Relaxed point defects in Zr4AlC3 (P63/mmc)

Each is one defect in a periodic cell, named by the atoms that it adds and removes. Nearby atoms may have rearranged, and its site needn't be the most stable one. Unless it was free, the lattice is the bulk crystal's, which may come from another functional.

Ag in place of one Al atom (AgAl13C42Zr56, net moment 0.9 μB), relaxed in r2SCAN:
112
Lattice="-8.3513 -2.893 0 6.681 -5.7859 0 0 0 25.3003" pbc="T T T"
C -1.67 -8.675 0.001
C -3.339 -5.785 0.005
C -0.004 -5.784 0
C 3.341 -5.782 -0.001
C -5.009 -2.893 -0.002
C -1.67 -2.892 0
C 1.672 -2.891 0.001
Zr -1.671 -6.746 1.327
Zr 1.67 -6.749 1.307
Zr -6.68 -3.853 1.304
Zr -3.342 -3.859 1.318
Zr -0.001 -3.855 1.304
Zr 3.346 -3.854 1.316
Zr -1.673 -0.963 1.305
C -0.006 -7.704 2.781
C -4.986 -4.83 2.798
C -1.68 -4.831 2.816
C 1.667 -4.822 2.767
C 5.012 -4.806 2.814
C -3.344 -1.93 2.765
C -0.003 -1.92 2.76
Zr 0.026 -5.766 3.949
Zr 3.334 -5.798 3.943
Zr -5.018 -2.884 3.942
Zr -1.675 -2.879 3.937
Zr 1.664 -2.889 3.923
Zr 0.004 -0.024 3.936
Zr -3.347 -5.782 4.007
Ag -1.222 -7.025 6.326
Al 1.747 -6.792 6.326
Al 2.974 -4.04 6.326
Al -6.643 -3.934 6.326
Al 0.018 -3.665 6.326
Al -3.39 -3.519 6.326
Al -1.661 -1.01 6.326
Zr -3.346 -5.782 8.645
Zr 0.027 -5.766 8.702
Zr 3.335 -5.798 8.708
Zr -5.017 -2.884 8.709
Zr -1.673 -2.878 8.715
Zr 1.665 -2.888 8.728
Zr 0.005 -0.024 8.716
C -1.678 -4.831 9.836
C 5.014 -4.805 9.838
C -0.005 -7.704 9.871
C -4.985 -4.83 9.854
C 1.668 -4.822 9.885
C -3.342 -1.929 9.887
C -0.001 -1.92 9.892
Zr -1.67 -6.745 11.325
Zr 1.671 -6.749 11.344
Zr -6.678 -3.853 11.348
Zr -3.341 -3.859 11.333
Zr 0 -3.855 11.348
Zr 3.347 -3.854 11.335
Zr -1.672 -0.962 11.347
C -3.338 -5.785 12.647
C -1.668 -8.675 12.651
C -0.002 -5.783 12.652
C 3.342 -5.782 12.653
C -5.008 -2.893 12.653
C -1.669 -2.891 12.651
C 1.673 -2.891 12.65
Zr 0.001 -7.711 13.964
Zr -5.009 -4.821 13.964
Zr -1.67 -4.82 13.961
Zr 1.672 -4.82 13.966
Zr 5.014 -4.819 13.962
Zr -3.34 -1.927 13.967
Zr 0.002 -1.925 13.966
C -1.669 -6.748 15.432
C 1.672 -6.748 15.435
C -6.68 -3.856 15.434
C -3.339 -3.854 15.434
C 0.002 -3.855 15.435
C 3.342 -3.854 15.434
C -1.669 -0.963 15.435
Zr -1.669 -8.676 16.599
Zr -3.339 -5.784 16.598
Zr 0 -5.784 16.599
Zr 3.343 -5.783 16.602
Zr -5.01 -2.891 16.602
Zr -1.668 -2.891 16.601
Zr 1.672 -2.891 16.601
Al -0.007 -7.714 18.976
Al -5.006 -4.821 18.976
Al -1.668 -4.825 18.976
Al 1.663 -4.821 18.976
Al 5.019 -4.814 18.976
Al -3.336 -1.929 18.976
Al 0.002 -1.922 18.976
Zr -1.67 -8.676 21.353
Zr -3.34 -5.784 21.354
Zr -0.001 -5.784 21.353
Zr 3.341 -5.784 21.35
Zr -5.012 -2.891 21.35
Zr -1.67 -2.891 21.351
Zr 1.67 -2.891 21.351
C -1.671 -6.748 22.52
C 1.671 -6.748 22.517
C -6.681 -3.856 22.518
C -3.34 -3.855 22.518
C 0 -3.855 22.517
C 3.341 -3.855 22.518
C -1.671 -0.963 22.517
Zr 0 -7.711 23.988
Zr -5.01 -4.821 23.988
Zr -1.672 -4.82 23.991
Zr 1.671 -4.82 23.986
Zr 5.012 -4.819 23.99
Zr -3.341 -1.927 23.985
Zr 0 -1.925 23.986

Ag in place of one C atom (AgAl14C41Zr56), relaxed in r2SCAN:
112
Lattice="-8.3513 -2.893 0 6.681 -5.7859 0 0 0 25.3003" pbc="T T T"
C 1.672 -2.892 0
Zr -1.668 -6.749 1.299
Zr 1.67 -6.749 1.302
Zr -6.677 -3.854 1.302
Zr -3.337 -3.857 1.302
Zr -0.001 -3.855 1.302
Zr 3.343 -3.859 1.302
Zr -1.668 -0.961 1.302
C 0.003 -7.713 2.772
C -5.008 -4.819 2.773
C -1.669 -4.819 2.772
C 1.673 -4.821 2.773
C 5.012 -4.821 2.772
C -3.338 -1.927 2.776
C 0.001 -1.927 2.773
Zr -1.667 -8.677 3.937
Zr -3.338 -5.785 3.937
Zr 0.001 -5.784 3.937
Zr 3.343 -5.784 3.94
Zr -5.009 -2.892 3.94
Zr -1.668 -2.892 3.94
Zr 1.672 -2.892 3.937
Al -1.668 -6.749 6.314
Al 1.663 -6.737 6.314
Al -6.684 -3.862 6.311
Al -3.343 -3.869 6.314
Al 0.009 -3.857 6.311
Al 3.34 -3.85 6.311
Al -1.654 -0.96 6.314
Zr -3.339 -5.787 8.69
Zr 0.001 -5.783 8.69
Zr 3.345 -5.784 8.678
Zr -8.347 -2.891 8.69
Zr -5.011 -2.89 8.678
Zr -1.668 -2.894 8.679
Zr 1.673 -2.892 8.674
C 0.002 -7.713 9.854
C -5.005 -4.817 9.859
C -1.668 -4.821 9.854
C 1.674 -4.825 9.86
C 5.013 -4.82 9.854
C -3.338 -1.928 9.859
C -0.002 -1.926 9.86
Zr -1.668 -6.749 11.332
Zr 1.683 -6.741 11.308
Zr -6.677 -3.866 11.309
Zr -3.35 -3.852 11.309
Zr 3.333 -3.853 11.31
Zr 0.011 -3.85 11.309
Zr -1.666 -0.976 11.309
C 3.359 -5.778 12.643
C -5.022 -2.881 12.644
C -1.67 -2.909 12.644
C 1.673 -2.892 12.629
C -1.663 -8.669 12.655
C -3.332 -5.793 12.655
C -0.008 -5.786 12.655
Zr 0.06 -7.742 13.913
Zr 4.96 -4.856 13.914
Zr -1.672 -4.757 13.913
Zr -5.005 -4.821 13.955
Zr 1.671 -4.824 13.956
Zr -3.338 -1.927 13.966
Zr 0.001 -1.925 13.955
C 1.704 -6.692 15.445
C -3.404 -3.858 15.444
C -0.005 -3.886 15.391
C -6.7 -3.835 15.393
C 3.372 -3.848 15.392
C -1.634 -1.019 15.443
Ag -1.666 -6.748 16.047
Zr 1.672 -2.892 16.502
Zr 3.462 -5.76 16.576
Zr -1.705 -3.009 16.575
Zr -5.09 -2.801 16.577
Zr -3.755 -5.552 16.909
Zr 0.413 -5.539 16.912
Zr 0.008 -0.476 16.909
Al -3.328 -1.931 18.924
Al -0.119 -7.602 18.985
Al -1.706 -4.975 18.986
Al 5.167 -4.775 18.985
Al -5.784 -4.417 18.964
Al 2.408 -4.35 18.964
Al 0.039 -2.799 18.963
Zr -3.375 -5.801 21.301
Zr 0.005 -5.744 21.301
Zr -8.317 -2.915 21.301
Zr 3.36 -5.788 21.352
Zr -5.014 -2.875 21.352
Zr -1.68 -2.904 21.354
Zr 1.672 -2.892 21.431
C -1.668 -6.749 22.464
C 1.672 -6.735 22.489
C -3.35 -3.863 22.49
C -0.01 -3.861 22.542
C 3.353 -3.864 22.542
C -6.677 -3.842 22.542
C -1.656 -0.969 22.49
Zr -0.004 -7.707 23.966
Zr -5.003 -4.819 23.988
Zr -1.671 -4.829 23.967
Zr 1.67 -4.826 23.988
Zr 5.021 -4.818 23.966
Zr -3.339 -1.927 23.983
Zr -0.002 -1.923 23.988
C -1.668 -8.675 25.289
C -3.337 -5.786 25.289
C 0 -5.785 25.289
C 3.347 -5.786 25.29
C -5.01 -2.886 25.29
C -1.672 -2.895 25.29

Sr in place of one Zr atom (Al14C42SrZr55), relaxed in r2SCAN:
112
Lattice="-8.3513 -2.893 0 6.681 -5.7859 0 0 0 25.3003" pbc="T T T"
C 0 0 0.015
Zr -1.677 -6.77 1.326
Zr 1.668 -6.755 1.264
Zr -3.341 -3.857 1.279
Zr -0.003 -3.853 1.264
Zr 3.346 -3.857 1.264
Zr -6.694 -3.842 1.326
Zr -1.65 -0.961 1.326
C -5.021 -4.792 2.736
C -1.691 -4.845 2.736
C 1.67 -4.822 2.706
C -3.31 -1.935 2.736
C 0.077 -7.674 2.76
C 4.937 -4.775 2.76
C -0.004 -2.016 2.76
Zr -3.382 -5.775 3.921
Zr 0.02 -5.773 3.874
Zr 3.32 -5.775 3.874
Zr -4.981 -2.862 3.921
Zr -1.659 -2.934 3.921
Zr 1.671 -2.916 3.874
Sr 0 0 4.666
Al 1.514 -6.589 6.323
Al 3.279 -4.074 6.323
Al -3.341 -3.857 6.328
Al 0.218 -3.802 6.323
Al -1.603 -5.878 6.359
Al -5.959 -4.352 6.359
Al -2.46 -1.342 6.359
Zr -3.369 -5.774 8.693
Zr -4.986 -2.875 8.693
Zr -1.667 -2.923 8.693
Zr 0 0 8.684
Zr 0.003 -5.763 8.754
Zr 3.319 -5.795 8.754
Zr 1.689 -2.907 8.754
C -0.019 -7.729 9.856
C -5.008 -4.811 9.907
C -1.68 -4.825 9.907
C 1.67 -4.822 9.929
C 5.033 -4.831 9.856
C -3.333 -1.936 9.907
C -0.003 -1.905 9.856
Zr -1.677 -6.75 11.342
Zr -6.678 -3.852 11.342
Zr -3.341 -3.857 11.34
Zr -1.667 -0.97 11.342
Zr 1.672 -6.755 11.36
Zr -0.005 -3.856 11.36
Zr 3.344 -3.854 11.36
C -3.338 -5.788 12.666
C -0.001 -5.788 12.663
C 3.342 -5.786 12.663
C -5.014 -2.894 12.666
C -1.67 -2.89 12.666
C 1.669 -2.891 12.663
C 0 0 12.662
Zr -0.002 -7.713 13.969
Zr -5.009 -4.82 13.972
Zr -1.673 -4.82 13.972
Zr 1.67 -4.822 13.971
Zr 5.011 -4.824 13.969
Zr -3.34 -1.931 13.972
Zr 0.002 -1.927 13.969
C -1.669 -6.75 15.44
C 1.67 -6.75 15.442
C -6.682 -3.858 15.44
C -3.341 -3.857 15.439
C 0 -3.857 15.442
C 3.341 -3.857 15.442
C -1.671 -0.963 15.44
Zr -3.341 -5.786 16.606
Zr -0.001 -5.785 16.604
Zr 3.34 -5.787 16.604
Zr -5.011 -2.893 16.606
Zr -1.67 -2.893 16.606
Zr 1.671 -2.893 16.604
Zr 0 0 16.601
Al -0.006 -7.719 18.968
Al -5.013 -4.822 18.969
Al -1.669 -4.824 18.969
Al 1.67 -4.822 18.967
Al 5.018 -4.825 18.968
Al -3.34 -1.926 18.969
Al -0.001 -1.921 18.968
Zr -3.341 -5.787 21.327
Zr -0.002 -5.786 21.326
Zr 3.342 -5.787 21.326
Zr -5.011 -2.892 21.327
Zr -1.669 -2.893 21.327
Zr 1.671 -2.891 21.326
Zr 0 0 21.332
C -1.67 -6.751 22.503
C 1.669 -6.75 22.498
C -6.682 -3.857 22.503
C -3.341 -3.857 22.497
C 0.001 -3.857 22.498
C 3.34 -3.859 22.498
C -1.669 -0.964 22.503
Zr -0.003 -7.716 23.965
Zr -5.015 -4.817 23.961
Zr -1.672 -4.827 23.961
Zr 1.67 -4.822 23.95
Zr 5.014 -4.823 23.965
Zr -3.335 -1.927 23.961
Zr 0 -1.925 23.965
C -3.337 -5.787 25.274
C -0.002 -5.793 25.273
C 3.348 -5.784 25.273
C -5.013 -2.895 25.274
C -1.671 -2.89 25.274
C 1.665 -2.887 25.273

Sr in place of one Al atom (Al13C42SrZr56), relaxed in r2SCAN:
112
Lattice="-8.3513 -2.893 0 6.681 -5.7859 0 0 0 25.3003" pbc="T T T"
Zr -1.67 -6.75 1.271
Zr 1.68 -6.754 1.277
Zr -6.679 -3.853 1.262
Zr -0.005 -3.857 1.262
Zr 3.343 -3.861 1.262
Zr -3.342 -3.847 1.277
Zr -1.678 -0.971 1.277
C -0.003 -7.715 2.735
C -5.014 -4.811 2.728
C -1.669 -4.824 2.735
C 1.681 -4.824 2.728
C 5.012 -4.819 2.735
C -0.008 -1.937 2.728
C -3.341 -1.929 2.756
Zr -3.393 -5.755 3.858
Zr 0.053 -5.756 3.858
Zr 3.372 -5.778 3.928
Zr -5.034 -2.87 3.928
Zr -1.679 -2.924 3.928
Zr 1.67 -2.893 3.88
Zr -0.001 -0.061 3.858
Sr -1.67 -6.75 6.325
Al 1.816 -6.702 6.325
Al -6.656 -4.001 6.325
Al -3.456 -3.755 6.325
Al 0.112 -3.763 6.325
Al 3.203 -3.807 6.325
Al -1.701 -1.115 6.325
Zr 3.372 -5.778 8.722
Zr -5.034 -2.87 8.722
Zr -1.679 -2.924 8.722
Zr -3.393 -5.755 8.792
Zr 0.053 -5.756 8.792
Zr 1.67 -2.893 8.771
Zr -0.001 -0.061 8.792
C -0.003 -7.715 9.915
C -5.014 -4.811 9.922
C -1.669 -4.824 9.915
C 1.681 -4.824 9.922
C 5.012 -4.819 9.915
C -3.341 -1.929 9.894
C -0.008 -1.937 9.922
Zr -1.67 -6.75 11.379
Zr 1.68 -6.754 11.374
Zr -6.679 -3.853 11.388
Zr -0.005 -3.857 11.388
Zr 3.343 -3.861 11.388
Zr -3.342 -3.847 11.374
Zr -1.678 -0.971 11.374
C -3.34 -5.785 12.689
C 0.001 -5.787 12.689
C 3.34 -5.786 12.688
C -5.01 -2.893 12.688
C -1.67 -2.893 12.688
C 1.67 -2.893 12.687
C -0.001 0 12.689
Zr 0.002 -7.712 13.992
Zr -5.01 -4.821 13.994
Zr -1.673 -4.821 13.992
Zr 1.671 -4.823 13.994
Zr 5.012 -4.824 13.992
Zr -3.341 -1.929 13.993
Zr -0.001 -1.928 13.994
C -1.67 -6.75 15.458
C 1.67 -6.751 15.459
C -6.681 -3.858 15.461
C -3.34 -3.857 15.459
C 0.001 -3.857 15.461
C 3.34 -3.857 15.461
C -1.671 -0.964 15.459
Zr -3.34 -5.786 16.619
Zr 0 -5.786 16.619
Zr 3.341 -5.787 16.62
Zr -5.01 -2.893 16.62
Zr -1.671 -2.893 16.62
Zr 1.67 -2.893 16.62
Zr 0 0 16.619
Al -0.005 -7.713 18.975
Al -5.008 -4.823 18.975
Al -1.669 -4.827 18.975
Al 1.668 -4.823 18.975
Al 5.015 -4.818 18.975
Al -3.341 -1.929 18.975
Al -0.001 -1.926 18.975
Zr -3.34 -5.786 21.331
Zr 0 -5.786 21.331
Zr 3.341 -5.787 21.33
Zr -5.01 -2.893 21.33
Zr -1.671 -2.893 21.33
Zr 1.67 -2.893 21.331
Zr 0 0 21.331
C -1.67 -6.75 22.492
C 1.67 -6.751 22.491
C -6.681 -3.858 22.49
C -3.34 -3.857 22.491
C 0.001 -3.857 22.49
C 3.34 -3.857 22.49
C -1.671 -0.964 22.491
Zr 0.002 -7.712 23.958
Zr -5.01 -4.821 23.957
Zr -1.673 -4.821 23.958
Zr 1.671 -4.823 23.957
Zr 5.012 -4.824 23.958
Zr -3.341 -1.929 23.958
Zr -0.001 -1.928 23.957
C -3.34 -5.785 25.261
C 0.001 -5.787 25.261
C 3.34 -5.786 25.263
C -5.01 -2.893 25.263
C -1.67 -2.893 25.263
C 1.67 -2.893 25.263
C -0.001 0 25.261

Sr in place of one C atom (Al14C41SrZr56), relaxed in r2SCAN:
112
Lattice="-8.3513 -2.893 0 6.681 -5.7859 0 0 0 25.3003" pbc="T T T"
C -3.409 -5.779 0.026
C -0.074 -5.781 0.022
C 3.267 -5.781 0.023
C 6.608 -5.781 0.026
C -5.086 -2.887 0.027
C -1.744 -2.89 0.023
C 1.596 -2.89 0.026
Zr -1.743 -6.746 1.32
Zr 1.597 -6.744 1.323
Zr -6.753 -3.852 1.324
Zr -3.411 -3.852 1.325
Zr -0.074 -3.853 1.32
Zr 3.267 -3.854 1.325
Zr -1.742 -0.96 1.324
C -0.07 -7.71 2.789
C -5.082 -4.818 2.788
C -1.74 -4.816 2.788
C 1.6 -4.818 2.784
C 4.94 -4.819 2.787
C -3.411 -1.926 2.791
C -0.072 -1.925 2.788
Zr -3.411 -5.783 3.947
Zr -0.071 -5.782 3.945
Zr 3.27 -5.782 3.947
Zr 6.612 -5.782 3.947
Zr -1.739 -2.889 3.95
Zr 1.6 -2.89 3.945
Zr -5.081 -2.889 3.95
Al -1.737 -6.746 6.288
Al 1.602 -6.73 6.287
Al -6.749 -3.866 6.284
Al -3.406 -3.865 6.288
Al -0.051 -3.86 6.285
Al 3.273 -3.857 6.284
Al -1.73 -0.957 6.287
Zr -3.398 -5.787 8.628
Zr -0.059 -5.782 8.629
Zr 3.284 -5.783 8.618
Zr 6.627 -5.783 8.624
Zr -5.069 -2.888 8.616
Zr -1.726 -2.894 8.616
Zr 1.614 -2.892 8.614
C -0.056 -7.714 9.785
C -5.067 -4.818 9.788
C -1.725 -4.82 9.788
C 1.613 -4.823 9.797
C 4.953 -4.819 9.785
C -3.396 -1.928 9.79
C -0.06 -1.928 9.794
Zr 1.624 -6.742 11.234
Zr -6.735 -3.862 11.233
Zr -3.401 -3.854 11.232
Zr -0.044 -3.851 11.237
Zr 3.274 -3.857 11.237
Zr -1.721 -0.973 11.225
Zr -1.725 -6.745 11.259
C 1.618 -2.892 12.548
C -3.388 -5.792 12.565
C -0.066 -5.788 12.592
C 3.294 -5.782 12.552
C 6.627 -5.768 12.558
C -5.073 -2.89 12.556
C -1.723 -2.91 12.56
Zr 0.015 -7.738 13.847
Zr 4.899 -4.85 13.828
Zr -5.056 -4.84 13.848
Zr -3.388 -1.93 13.838
Zr 1.584 -4.834 13.896
Zr -1.708 -4.749 13.853
Zr -0.042 -1.906 13.853
C 1.655 -6.814 15.285
C -3.361 -3.901 15.322
C 3.27 -3.868 15.3
C -6.738 -3.817 15.305
C -0.079 -3.783 15.289
C -1.712 -0.952 15.283
Zr 3.302 -5.847 16.444
Zr -5.062 -2.916 16.454
Zr -1.698 -2.864 16.475
Zr 1.624 -2.876 16.46
Zr -0.099 -0.054 16.545
Zr -3.525 -5.76 16.565
Sr -0.053 -5.78 17.137
Al -2.505 -7.078 18.935
Al -4.092 -1.754 18.947
Al -5.132 -4.749 18.955
Zr 2.758 -4.629 18.994
Al -2.457 -4.247 18.966
Al 0.134 -2.895 18.952
Al -6.822 -2.712 18.995
Al -1.642 -0.946 18.953
Zr -0.075 -5.78 21.315
Zr -3.437 -5.768 21.382
Zr 3.278 -5.815 21.426
Zr 6.598 -5.777 21.394
Zr -5.103 -2.909 21.418
Zr -1.74 -2.865 21.398
Zr 1.638 -2.889 21.407
C -1.734 -6.729 22.542
C -0.078 -3.873 22.539
C 1.559 -6.744 22.552
C -6.759 -3.848 22.584
C -3.415 -3.849 22.574
C 3.275 -3.846 22.598
C -1.735 -0.961 22.591
Zr -0.08 -7.7 24.003
Zr -5.081 -4.82 24.022
Zr -1.739 -4.818 23.996
Zr 1.589 -4.821 24.004
Zr 4.937 -4.811 24.013
Zr -3.418 -1.928 24.019
Zr -0.07 -1.925 24.015

Fe in place of one Zr atom (Al14C42FeZr55, net moment 2.9 μB), relaxed in r2SCAN:
112
Lattice="-8.3513 -2.893 0 6.681 -5.7859 0 0 0 25.3003" pbc="T T T"
C -3.34 -5.785 0.023
C 0 -5.782 0.024
C 3.337 -5.788 0.024
C -5.01 -2.894 0.023
C -1.671 -2.893 0.023
C 1.674 -2.895 0.024
C 0 0 0.021
Zr -1.669 -6.76 1.339
Zr 1.66 -6.753 1.34
Zr -6.69 -3.853 1.339
Zr -3.341 -3.857 1.34
Zr 3.348 -3.864 1.34
Zr 0.003 -3.847 1.34
Zr -1.662 -0.959 1.339
C -0.032 -7.73 2.802
C -5.011 -4.824 2.815
C -1.667 -4.821 2.815
C 1.67 -4.822 2.82
C 5.04 -4.841 2.802
C -3.343 -1.927 2.815
C 0.002 -1.893 2.802
Fe 0 0 3.76
Zr -3.316 -5.816 3.971
Zr -0.011 -5.815 3.973
Zr 3.371 -5.781 3.973
Zr -5.049 -2.9 3.971
Zr -1.657 -2.857 3.971
Zr 1.651 -2.869 3.973
Al -1.639 -6.965 6.282
Al 1.66 -6.775 6.32
Al -3.341 -3.857 6.311
Al 3.367 -3.853 6.32
Al -6.882 -3.777 6.282
Al -0.017 -3.836 6.32
Al -1.5 -0.83 6.282
Zr -3.334 -5.795 8.672
Zr -0.002 -5.789 8.67
Zr 3.344 -5.786 8.67
Zr -5.022 -2.894 8.672
Zr -1.666 -2.883 8.672
Zr 1.669 -2.89 8.67
Zr 0 0 8.728
C -5.006 -4.826 9.839
C -1.669 -4.815 9.839
C 1.67 -4.822 9.837
C -3.347 -1.93 9.839
C 0.007 -7.708 9.862
C 5.002 -4.818 9.862
C 0.002 -1.938 9.862
Zr 1.67 -6.751 11.317
Zr -1.669 -6.746 11.327
Zr -6.678 -3.861 11.327
Zr -3.341 -3.857 11.315
Zr 0 -3.857 11.317
Zr 3.341 -3.857 11.317
Zr -1.675 -0.965 11.327
C -3.341 -5.785 12.636
C 0 -5.786 12.637
C 3.34 -5.786 12.637
C -5.01 -2.893 12.636
C -1.671 -2.894 12.636
C 1.67 -2.894 12.637
C 0 0 12.639
Zr -5.01 -4.822 13.95
Zr -1.67 -4.821 13.95
Zr 1.67 -4.822 13.95
Zr -3.341 -1.929 13.95
Zr 0.001 -7.715 13.951
Zr 5.01 -4.821 13.951
Zr 0 -1.929 13.951
C -1.67 -6.75 15.426
C 1.67 -6.75 15.425
C -6.681 -3.857 15.426
C -3.341 -3.857 15.425
C 0 -3.857 15.425
C 3.34 -3.857 15.425
C -1.67 -0.965 15.426
Zr -3.341 -5.785 16.592
Zr 0 -5.786 16.593
Zr 3.34 -5.786 16.593
Zr -5.01 -2.893 16.592
Zr -1.671 -2.893 16.592
Zr 1.67 -2.893 16.593
Zr 0 0 16.594
Al 0.004 -7.713 18.98
Al -5.009 -4.82 18.979
Al -1.673 -4.821 18.979
Al 1.67 -4.822 18.978
Al 5.008 -4.819 18.98
Al -3.34 -1.931 18.979
Al -0.001 -1.933 18.98
Zr -3.341 -5.786 21.362
Zr 0 -5.785 21.361
Zr 3.34 -5.787 21.361
Zr -5.011 -2.893 21.362
Zr -1.67 -2.893 21.362
Zr 1.671 -2.893 21.361
Zr 0 0 21.362
C -1.67 -6.75 22.533
C 1.669 -6.75 22.535
C -6.681 -3.857 22.533
C -3.341 -3.857 22.537
C 0.001 -3.856 22.535
C 3.341 -3.859 22.535
C -1.67 -0.965 22.533
Zr -0.001 -7.712 24.003
Zr -5.01 -4.822 24.006
Zr -1.67 -4.821 24.006
Zr 1.67 -4.822 24.005
Zr 5.009 -4.823 24.003
Zr -3.341 -1.929 24.006
Zr 0.002 -1.929 24.003

Fe in place of one Al atom (Al13C42FeZr56, net moment 1.4 μB), relaxed in r2SCAN:
112
Lattice="-8.3513 -2.893 0 6.681 -5.7859 0 0 0 25.3003" pbc="T T T"
C -3.343 -5.786 0.002
C 0.001 -5.784 0.002
C 3.339 -5.786 0.003
C -5.01 -2.894 0.003
C -1.669 -2.892 0.003
C 1.67 -2.893 0.003
C 0.001 -0.002 0.002
Zr -1.67 -6.75 1.306
Zr 1.67 -6.75 1.315
Zr -6.68 -3.86 1.323
Zr -3.34 -3.858 1.315
Zr 0.002 -3.855 1.323
Zr 3.337 -3.856 1.323
Zr -1.67 -0.964 1.315
C 0.002 -7.719 2.77
C -5.019 -4.83 2.802
C -1.668 -4.817 2.77
C 1.667 -4.811 2.802
C 5.006 -4.822 2.77
C -3.341 -1.929 2.783
C 0.011 -1.931 2.802
Zr -1.676 -8.66 3.948
Zr -3.321 -5.79 3.948
Zr -0.014 -5.801 3.948
Zr 3.34 -5.788 3.953
Zr -5.009 -2.892 3.953
Zr -1.672 -2.891 3.953
Zr 1.67 -2.893 3.997
Fe -1.67 -6.75 6.325
Al 1.611 -6.741 6.325
Al -0.228 -4.059 6.325
Al 3.629 -3.954 6.325
Al -3.319 -3.913 6.325
Al -6.742 -3.559 6.325
Al -1.633 -0.917 6.325
Zr -1.676 -8.66 8.702
Zr -3.321 -5.79 8.702
Zr -0.014 -5.801 8.702
Zr 3.34 -5.788 8.697
Zr -5.009 -2.892 8.697
Zr -1.672 -2.891 8.697
Zr 1.67 -2.893 8.653
C -5.019 -4.83 9.848
C 1.667 -4.811 9.848
C 0.011 -1.931 9.848
C 0.002 -7.719 9.88
C -1.668 -4.817 9.88
C 5.006 -4.822 9.88
C -3.341 -1.929 9.867
Zr -1.67 -6.75 11.345
Zr 1.67 -6.75 11.335
Zr -6.68 -3.86 11.328
Zr -3.34 -3.858 11.335
Zr 0.002 -3.855 11.328
Zr 3.337 -3.856 11.328
Zr -1.67 -0.964 11.335
C -3.343 -5.786 12.648
C 0.001 -5.784 12.648
C 3.339 -5.786 12.647
C -5.01 -2.894 12.647
C -1.669 -2.892 12.647
C 1.67 -2.893 12.647
C 0.001 -0.002 12.648
Zr 0 -7.715 13.962
Zr -5.011 -4.822 13.959
Zr -1.67 -4.821 13.962
Zr 1.67 -4.822 13.959
Zr 5.011 -4.822 13.962
Zr -3.341 -1.929 13.96
Zr 0 -1.929 13.959
C -1.67 -6.75 15.433
C 1.67 -6.75 15.431
C -6.681 -3.857 15.431
C -3.341 -3.857 15.431
C 0 -3.858 15.431
C 3.341 -3.857 15.431
C -1.67 -0.964 15.431
Zr -3.341 -5.786 16.6
Zr 0 -5.785 16.6
Zr 3.34 -5.787 16.599
Zr -5.01 -2.893 16.599
Zr -1.671 -2.892 16.599
Zr 1.67 -2.893 16.597
Zr 0 -0.001 16.6
Al 0.006 -7.718 18.975
Al -5.017 -4.821 18.975
Al -1.671 -4.815 18.975
Al 1.674 -4.816 18.975
Al 5.005 -4.825 18.975
Al -3.341 -1.929 18.975
Al 0.003 -1.934 18.975
Zr -3.341 -5.786 21.351
Zr 0 -5.785 21.351
Zr 3.34 -5.787 21.352
Zr -5.01 -2.893 21.352
Zr -1.671 -2.892 21.352
Zr 1.67 -2.893 21.354
Zr 0 -0.001 21.351
C -1.67 -6.75 22.518
C 1.67 -6.75 22.519
C -6.681 -3.857 22.519
C -3.341 -3.857 22.519
C 0 -3.858 22.519
C 3.341 -3.857 22.519
C -1.67 -0.964 22.519
Zr 0 -7.715 23.988
Zr -5.011 -4.822 23.991
Zr -1.67 -4.821 23.988
Zr 1.67 -4.822 23.991
Zr 5.011 -4.822 23.988
Zr -3.341 -1.929 23.99
Zr 0 -1.929 23.991
